Relaxed structures from a DFT study of the aqueous cleavage of the Ga-P bond of Ga(OH)2(H2O)-PH2 (a cluster model of GaP) by water; 2 further explicit waters, hydrolysis

They can include metastable forms and fragments. Learned potentials proposed many of the starting structures.

The reactants' complex (1 Ga, 12 H, 6 O and 1 P atoms, singlet), relaxed in B3LYP-D4 in a continuum of water:
20
pbc="F F F"
O -1.782 -0.857 0.17
Ga -0.591 -0.01 1.328
O -0.139 1.592 0.202
O 0.787 0.853 -2.071
P -1.3 0.678 3.443
O -1.342 -0.808 -2.468
O 0.948 -1.059 1.193
O 2.597 -0.82 -0.9
H -2.701 -0.613 0.353
H 0.474 2.214 0.629
H 0.052 0.247 -2.341
H 1.507 0.243 -1.77
H -2.117 1.725 2.935
H -0.169 1.516 3.649
H -1.105 -1.707 -2.74
H -1.53 -0.87 -1.489
H 1.468 -1.028 2.01
H 0.258 1.353 -0.72
H 2.001 -0.953 -0.109
H 2.684 -1.695 -1.305

The products' complex (1 Ga, 12 H, 6 O and 1 P atoms, singlet), relaxed in B3LYP-D4 in a continuum of water:
20
pbc="F F F"
O 0.414 -2.525 1.313
Ga 0.682 -1.371 -0.091
O -0.843 -1.174 -1.115
O 2.077 -1.587 -1.262
P -1.803 0.517 2.503
O -0.664 1.046 -2.62
O 1.038 0.375 0.776
O 1.161 2.228 -1.026
H 1.207 -2.615 1.862
H -1.645 -1.149 -0.572
H 2.917 -1.732 -0.803
H -0.762 0.198 -2.105
H -2.728 -0.288 1.793
H -1.98 -0.125 3.755
H -0.364 0.778 -3.501
H 1.118 1.137 0.1
H -2.699 1.586 2.756
H 0.307 0.614 1.393
H 0.537 1.847 -1.703
H 2.031 2.243 -1.453

An intermediate (1 Ga, 12 H, 6 O and 1 P atoms, singlet), relaxed in B3LYP-D4 in a continuum of water:
20
pbc="F F F"
O 0.356 1.172 1.14
Ga 0.071 0.65 -0.613
O 1.388 -0.391 -1.394
O -0.089 -0.692 3.045
P -0.114 2.682 -1.95
O 1.207 -2.921 -0.246
O -1.211 -2.346 1.096
O -1.561 -0.213 -0.622
H 1.215 1.606 1.257
H 2.264 0.018 -1.329
H 0.084 0.029 2.382
H -0.728 -0.314 3.668
H -0.417 2.479 -3.307
H 1.048 3.471 -1.994
H 0.368 -2.811 0.256
H -1.103 3.586 -1.528
H -0.863 -1.848 1.871
H 1.337 -2.04 -0.669
H -1.426 -1.63 0.45
H -1.827 -0.489 -1.513
